Relaxed surfaces of Zr2MoN2 (P4/nmm)

Miller indices refer to the conventional cell with roughly a = 3.2 Å, c = 12.4 Å. A slab's termination, or an adsorbate's site, needn't be the most stable one. Unless it was free, the lattice is the bulk crystal's, which may come from another functional.

A (001) slab with N added as an adsorbate (8 Mo, 17 N and 16 Zr atoms), relaxed in r2SCAN with the first 20 atoms held:
41
Lattice="6.4724 0 0 0 6.4724 0 0 0 25.0847" pbc="T T F"
N 2.427 2.427 6.25
N 5.663 2.427 6.25
N 2.427 5.663 6.25
N 5.663 5.663 6.25
Zr 0.809 0.809 6.388
Zr 4.045 0.809 6.388
Zr 0.809 4.045 6.388
Zr 4.045 4.045 6.388
N 0.809 0.809 8.45
N 4.045 0.809 8.45
N 0.809 4.045 8.45
N 4.045 4.045 8.45
Zr 2.427 2.427 8.656
Zr 5.663 2.427 8.656
Zr 2.427 5.663 8.656
Zr 5.663 5.663 8.656
Mo 0.809 0.809 10.597
Mo 4.045 0.809 10.597
Mo 0.809 4.045 10.597
Mo 4.045 4.045 10.597
Mo 2.429 2.429 11.99
Mo 5.661 2.429 11.99
Mo 2.425 5.659 11.979
Mo 5.666 5.659 11.979
Zr 0.809 0.803 13.926
Zr 4.045 0.781 13.926
Zr 0.809 4.092 13.89
Zr 4.045 4.059 13.935
N 2.437 2.415 14.154
N 5.654 2.415 14.154
N 2.44 5.671 14.174
N 5.651 5.671 14.174
N 0.809 3.964 16.126
Zr 2.448 2.395 16.215
Zr 5.643 2.395 16.215
N 0.809 0.846 16.281
N 4.045 4.022 16.324
Zr 2.385 5.64 16.332
Zr 5.706 5.64 16.332
N 4.045 0.784 16.373
N 0.809 4.581 17.472

A (001) slab with N added as an adsorbate (8 Mo, 17 N and 16 Zr atoms), relaxed in r2SCAN with the first 20 atoms held:
41
Lattice="6.4724 0 0 0 6.4724 0 0 0 25.0847" pbc="T T F"
N 2.427 2.427 6.25
N 5.663 2.427 6.25
N 2.427 5.663 6.25
N 5.663 5.663 6.25
Zr 0.809 0.809 6.388
Zr 4.045 0.809 6.388
Zr 0.809 4.045 6.388
Zr 4.045 4.045 6.388
N 0.809 0.809 8.45
N 4.045 0.809 8.45
N 0.809 4.045 8.45
N 4.045 4.045 8.45
Zr 2.427 2.427 8.656
Zr 5.663 2.427 8.656
Zr 2.427 5.663 8.656
Zr 5.663 5.663 8.656
Mo 0.809 0.809 10.597
Mo 4.045 0.809 10.597
Mo 0.809 4.045 10.597
Mo 4.045 4.045 10.597
Mo 2.428 2.428 11.982
Mo 5.662 2.428 11.983
Mo 2.428 5.662 11.983
Mo 5.662 5.662 11.983
Zr 0.809 0.809 13.836
Zr 4.045 0.808 13.936
Zr 0.808 4.045 13.936
Zr 4.044 4.044 13.925
N 2.445 2.445 14.182
N 5.644 2.445 14.182
N 2.445 5.644 14.182
N 5.643 5.643 14.183
N 0.809 0.809 15.965
N 4.045 0.808 16.334
Zr 2.4 2.4 16.302
Zr 5.691 2.4 16.302
N 0.808 4.045 16.334
Zr 2.4 5.691 16.302
Zr 5.69 5.69 16.302
N 4.045 4.045 16.376
N 0.811 0.811 17.4

A (001) slab (8 Mo, 16 N and 16 Zr atoms), relaxed in r2SCAN with the first 20 atoms held:
40
Lattice="6.4724 0 0 0 6.4724 0 0 0 25.0847" pbc="T T F"
N 2.427 2.427 6.25
N 5.663 2.427 6.25
N 2.427 5.663 6.25
N 5.663 5.663 6.25
Zr 0.809 0.809 6.388
Zr 4.045 0.809 6.388
Zr 0.809 4.045 6.388
Zr 4.045 4.045 6.388
N 0.809 0.809 8.45
N 4.045 0.809 8.45
N 0.809 4.045 8.45
N 4.045 4.045 8.45
Zr 2.427 2.427 8.656
Zr 5.663 2.427 8.656
Zr 2.427 5.663 8.656
Zr 5.663 5.663 8.656
Mo 0.809 0.809 10.597
Mo 4.045 0.809 10.597
Mo 0.809 4.045 10.597
Mo 4.045 4.045 10.597
Mo 2.427 2.427 11.995
Mo 5.663 2.428 11.995
Mo 2.428 5.663 11.995
Mo 5.663 5.663 11.995
Zr 0.809 0.809 13.926
Zr 4.045 0.809 13.927
Zr 0.809 4.045 13.927
Zr 4.045 4.045 13.929
N 2.428 2.428 14.147
N 5.663 2.428 14.147
N 2.428 5.663 14.147
N 5.663 5.663 14.147
Zr 2.426 2.426 16.208
Zr 5.664 2.426 16.208
Zr 2.426 5.664 16.208
Zr 5.664 5.664 16.208
N 0.809 0.809 16.347
N 4.045 0.809 16.345
N 0.809 4.045 16.345
N 4.045 4.045 16.344

A (001) slab with O added as an adsorbate (8 Mo, 16 N, 1 O and 16 Zr atoms), relaxed in r2SCAN with the first 20 atoms held:
41
Lattice="6.4724 0 0 0 6.4724 0 0 0 25.0847" pbc="T T F"
N 2.427 2.427 6.25
N 5.663 2.427 6.25
N 2.427 5.663 6.25
N 5.663 5.663 6.25
Zr 0.809 0.809 6.388
Zr 4.045 0.809 6.388
Zr 0.809 4.045 6.388
Zr 4.045 4.045 6.388
N 0.809 0.809 8.45
N 4.045 0.809 8.45
N 0.809 4.045 8.45
N 4.045 4.045 8.45
Zr 2.427 2.427 8.656
Zr 5.663 2.427 8.656
Zr 2.427 5.663 8.656
Zr 5.663 5.663 8.656
Mo 0.809 0.809 10.597
Mo 4.045 0.809 10.597
Mo 0.809 4.045 10.597
Mo 4.045 4.045 10.597
Mo 2.436 2.427 11.967
Mo 5.655 2.427 11.967
Mo 2.43 5.663 11.98
Mo 5.661 5.663 11.98
Zr 0.809 0.786 13.908
Zr 0.809 4.064 13.908
Zr 4.045 0.76 13.951
Zr 4.045 4.09 13.951
N 2.446 2.425 14.11
N 5.645 2.425 14.11
N 2.435 5.661 14.22
N 5.655 5.661 14.22
N 0.809 0.946 16.11
N 0.809 3.904 16.11
Zr 2.42 2.425 16.166
Zr 5.67 2.425 16.166
N 4.045 0.797 16.382
N 4.045 4.053 16.382
Zr 2.312 5.661 16.488
Zr 5.779 5.661 16.488
O 0.809 5.661 17.88

A (001) slab with O added as an adsorbate (8 Mo, 16 N, 1 O and 16 Zr atoms), relaxed in r2SCAN with the first 20 atoms held:
41
Lattice="6.4724 0 0 0 6.4724 0 0 0 25.0847" pbc="T T F"
N 2.427 2.427 6.25
N 5.663 2.427 6.25
N 2.427 5.663 6.25
N 5.663 5.663 6.25
Zr 0.809 0.809 6.388
Zr 4.045 0.809 6.388
Zr 0.809 4.045 6.388
Zr 4.045 4.045 6.388
N 0.809 0.809 8.45
N 4.045 0.809 8.45
N 0.809 4.045 8.45
N 4.045 4.045 8.45
Zr 2.427 2.427 8.656
Zr 5.663 2.427 8.656
Zr 2.427 5.663 8.656
Zr 5.663 5.663 8.656
Mo 0.809 0.809 10.597
Mo 4.045 0.809 10.597
Mo 0.809 4.045 10.597
Mo 4.045 4.045 10.597
Mo 2.427 2.427 11.923
Mo 5.663 2.427 11.988
Mo 2.427 5.663 11.988
Mo 5.663 5.663 11.984
Zr 0.836 0.836 13.939
Zr 4.019 0.836 13.939
Zr 0.836 4.019 13.939
Zr 4.019 4.019 13.939
N 2.427 2.427 14.1
N 5.663 2.428 14.155
N 2.428 5.663 14.155
N 5.663 5.663 14.15
Zr 5.663 2.427 16.235
Zr 2.427 5.663 16.235
Zr 5.664 5.664 16.205
N 0.784 0.784 16.284
N 4.071 0.784 16.284
N 0.784 4.071 16.284
N 4.071 4.071 16.284
Zr 2.428 2.428 16.743
O 2.428 2.428 18.52
